Relaxed crystal structures

BaLuCuFeO5 (P4mm), relaxed in r2SCAN+U:
{"group": "P4mm", "cell": {"a": 3.834, "c": 7.784}, "sites": [["Ba", "1a", 0, 0, 0], ["Lu", "1a", 0, 0, 0.4647], ["Cu", "1b", 0.5, 0.5, 0.2599], ["Fe", "1b", 0.5, 0.5, 0.7043], ["O", "1b", 0.5, 0.5, 0.9425], ["O", "2c", 0.5, 0, 0.2808], ["O", "2c", 0.5, 0, 0.6346]]}

BaYCuFeO5 (P4mm), relaxed in r2SCAN+U:
{"group": "P4mm", "cell": {"a": 3.859, "c": 7.781}, "sites": [["Ba", "1a", 0, 0, 0], ["Y", "1a", 0, 0, 0.4673], ["Cu", "1b", 0.5, 0.5, 0.2576], ["Fe", "1b", 0.5, 0.5, 0.711], ["O", "1b", 0.5, 0.5, 0.9489], ["O", "2c", 0.5, 0, 0.2803], ["O", "2c", 0.5, 0, 0.6439]]}

BaLaCuFeO5 (Pmmm), relaxed in r2SCAN+U:
{"group": "Pmmm", "cell": {"a": 5.644, "b": 5.688, "c": 3.733}, "sites": [["Fe", "1a", 0, 0, 0], ["Cu", "1f", 0.5, 0.5, 0], ["La", "1d", 0.5, 0, 0.5], ["Ba", "1g", 0, 0.5, 0.5], ["O", "1c", 0, 0, 0.5], ["O", "4y", 0.2722, 0.2463, 0]]}

BaLaAgFeO5 (Pmmm), relaxed in r2SCAN+U:
{"group": "Pmmm", "cell": {"a": 5.766, "b": 5.972, "c": 3.694}, "sites": [["Fe", "1a", 0, 0, 0], ["Ag", "1f", 0.5, 0.5, 0], ["La", "1d", 0.5, 0, 0.5], ["Ba", "1g", 0, 0.5, 0.5], ["O", "1c", 0, 0, 0.5], ["O", "4y", 0.2634, 0.2302, 0]]}

SrLaCuFeO5 (Pmmm), relaxed in r2SCAN+U:
{"group": "Pmmm", "cell": {"a": 5.595, "b": 5.598, "c": 3.679}, "sites": [["Fe", "1a", 0, 0, 0], ["Cu", "1f", 0.5, 0.5, 0], ["La", "1d", 0.5, 0, 0.5], ["Sr", "1g", 0, 0.5, 0.5], ["O", "1c", 0, 0, 0.5], ["O", "4y", 0.2666, 0.2518, 0]]}

Sr2CuFeO5 (P4/mmm), relaxed in r2SCAN+U:
{"group": "P4/mmm", "cell": {"a": 5.509, "c": 3.712}, "sites": [["Fe", "1a", 0, 0, 0], ["Cu", "1c", 0.5, 0.5, 0], ["Sr", "2e", 0, 0.5, 0.5], ["O", "1b", 0, 0, 0.5], ["O", "4j", 0.2635, 0.2635, 0]]}

NaCaCuFeO4 (Pmmm), relaxed in r2SCAN+U:
{"group": "Pmmm", "cell": {"a": 5.315, "b": 5.338, "c": 3.251}, "sites": [["Fe", "1a", 0, 0, 0], ["Cu", "1f", 0.5, 0.5, 0], ["Ca", "1d", 0.5, 0, 0.5], ["Na", "1g", 0, 0.5, 0.5], ["O", "4y", 0.2523, 0.2393, 0]]}

CaLuCuFeO5 (Pmmm), relaxed in r2SCAN+U:
{"group": "Pmmm", "cell": {"a": 5.502, "b": 5.485, "c": 3.52}, "sites": [["Fe", "1a", 0, 0, 0], ["Cu", "1f", 0.5, 0.5, 0], ["Lu", "1d", 0.5, 0, 0.5], ["Ca", "1g", 0, 0.5, 0.5], ["O", "1c", 0, 0, 0.5], ["O", "4y", 0.2708, 0.2472, 0]]}
